Relaxed surfaces of Ti5CN4 (R-3m)

Miller indices refer to the conventional cell with roughly a = 3.0 Å, c = 36.9 Å. A slab's termination, or an adsorbate's site, needn't be the most stable one. Unless it was free, the lattice is the bulk crystal's, which may come from another functional.

A (1 0 -1 10) slab with H added as an adsorbate (C8HN32Ti40), relaxed in RPBE with the first 40 atoms held:
81
Lattice="6.0718 0 0 0 15.1685 0 0 0 21.1874" pbc="T T F"
C 0 9.07 6.05
C 3.036 9.07 6.05
N 0 0 6.101
N 3.036 0 6.101
N 0 3.011 6.1
N 3.036 3.011 6.1
N 0 5.992 6.109
N 3.036 5.992 6.109
N 0 12.18 6.082
N 3.036 12.18 6.082
Ti 1.518 7.573 6.24
Ti 4.554 7.573 6.24
Ti 1.518 10.605 6.201
Ti 4.554 10.605 6.201
Ti 1.518 1.499 6.287
Ti 4.554 1.499 6.287
Ti 1.518 4.517 6.28
Ti 4.554 4.517 6.28
Ti 1.518 13.652 6.276
Ti 4.554 13.652 6.276
N 1.518 4.53 8.238
N 4.554 4.53 8.238
N 1.518 7.551 8.222
N 4.554 7.551 8.222
C 1.518 10.603 8.233
C 4.554 10.603 8.233
N 1.518 13.653 8.241
N 4.554 13.653 8.241
Ti 0 0.006 8.33
Ti 3.036 0.006 8.33
N 1.518 1.502 8.255
N 4.554 1.502 8.255
Ti 0 3.006 8.332
Ti 3.036 3.006 8.332
Ti 0 6.047 8.335
Ti 3.036 6.047 8.335
Ti 0 9.099 8.302
Ti 3.036 9.099 8.302
Ti 0 12.1 8.31
Ti 3.036 12.1 8.31
Ti 4.554 1.513 10.349
Ti 1.518 1.51 10.357
N 0.001 3.027 10.446
N 3.035 3.027 10.446
Ti 1.518 4.552 10.355
Ti 4.554 4.551 10.352
N 0.001 6.051 10.431
N 3.035 6.051 10.431
Ti 1.518 7.549 10.356
Ti 4.554 7.542 10.356
N 3.037 9.061 10.439
N 6.07 9.061 10.439
Ti 1.518 10.61 10.367
Ti 4.554 10.61 10.375
Ti 1.518 13.619 10.378
Ti 4.554 13.613 10.382
N 3.038 0.003 10.459
N 6.069 0.003 10.459
C 0 12.113 10.451
C 3.036 12.113 10.451
Ti 0.039 0.028 12.422
Ti 2.997 0.028 12.422
Ti 3.041 3.049 12.405
Ti 6.067 3.049 12.405
Ti 0.003 6.054 12.4
Ti 3.033 6.054 12.4
Ti 3.042 9.054 12.408
Ti 6.066 9.054 12.408
Ti 0.037 12.075 12.463
Ti 2.999 12.075 12.463
N 1.518 1.555 12.594
N 4.554 1.571 12.577
N 1.518 4.546 12.588
N 4.554 4.545 12.588
N 1.518 7.551 12.593
N 4.554 7.552 12.587
N 1.518 10.549 12.608
N 4.554 10.53 12.609
C 1.518 13.652 12.626
C 4.554 13.656 12.732
H 4.554 13.527 13.848

A (1 0 -1 10) slab with H added as an adsorbate (C8HN32Ti40), relaxed in RPBE with the first 40 atoms held:
81
Lattice="6.0718 0 0 0 15.1685 0 0 0 21.1874" pbc="T T F"
C 0 9.07 6.05
C 3.036 9.07 6.05
N 0 0 6.101
N 3.036 0 6.101
N 0 3.011 6.1
N 3.036 3.011 6.1
N 0 5.992 6.109
N 3.036 5.992 6.109
N 0 12.18 6.082
N 3.036 12.18 6.082
Ti 1.518 7.573 6.24
Ti 4.554 7.573 6.24
Ti 1.518 10.605 6.201
Ti 4.554 10.605 6.201
Ti 1.518 1.499 6.287
Ti 4.554 1.499 6.287
Ti 1.518 4.517 6.28
Ti 4.554 4.517 6.28
Ti 1.518 13.652 6.276
Ti 4.554 13.652 6.276
N 1.518 4.53 8.238
N 4.554 4.53 8.238
N 1.518 7.551 8.222
N 4.554 7.551 8.222
C 1.518 10.603 8.233
C 4.554 10.603 8.233
N 1.518 13.653 8.241
N 4.554 13.653 8.241
Ti 0 0.006 8.33
Ti 3.036 0.006 8.33
N 1.518 1.502 8.255
N 4.554 1.502 8.255
Ti 0 3.006 8.332
Ti 3.036 3.006 8.332
Ti 0 6.047 8.335
Ti 3.036 6.047 8.335
Ti 0 9.099 8.302
Ti 3.036 9.099 8.302
Ti 0 12.1 8.31
Ti 3.036 12.1 8.31
Ti 1.518 1.514 10.35
Ti 1.518 4.54 10.349
Ti 1.518 10.61 10.309
Ti 4.554 1.504 10.354
N 3.038 3.022 10.449
N 6.069 3.022 10.449
Ti 4.554 4.547 10.355
N 3.037 6.049 10.43
N 6.071 6.049 10.43
Ti 1.518 7.55 10.361
Ti 4.554 7.564 10.364
N 0.008 9.071 10.447
N 3.028 9.071 10.447
Ti 4.554 10.622 10.388
Ti 1.518 13.618 10.391
Ti 4.554 13.619 10.377
N 0.002 0.005 10.459
N 3.034 0.005 10.459
C 0.006 12.113 10.463
C 3.03 12.113 10.463
Ti 0.004 -0.001 12.441
Ti 3.032 -0.001 12.441
Ti 3.039 3.037 12.406
Ti 6.069 3.037 12.406
Ti 0.006 6.044 12.4
Ti 3.03 6.044 12.4
Ti 3.081 9.012 12.419
Ti 6.027 9.012 12.419
Ti 3.067 12.165 12.494
Ti 6.041 12.165 12.494
N 1.518 1.56 12.577
N 4.554 1.564 12.581
N 1.518 4.54 12.587
N 4.554 4.537 12.585
N 1.518 7.545 12.595
N 4.554 7.555 12.606
N 4.554 10.537 12.621
C 1.518 13.661 12.642
C 4.554 13.654 12.65
N 1.518 10.529 12.959
H 1.518 10.542 13.995
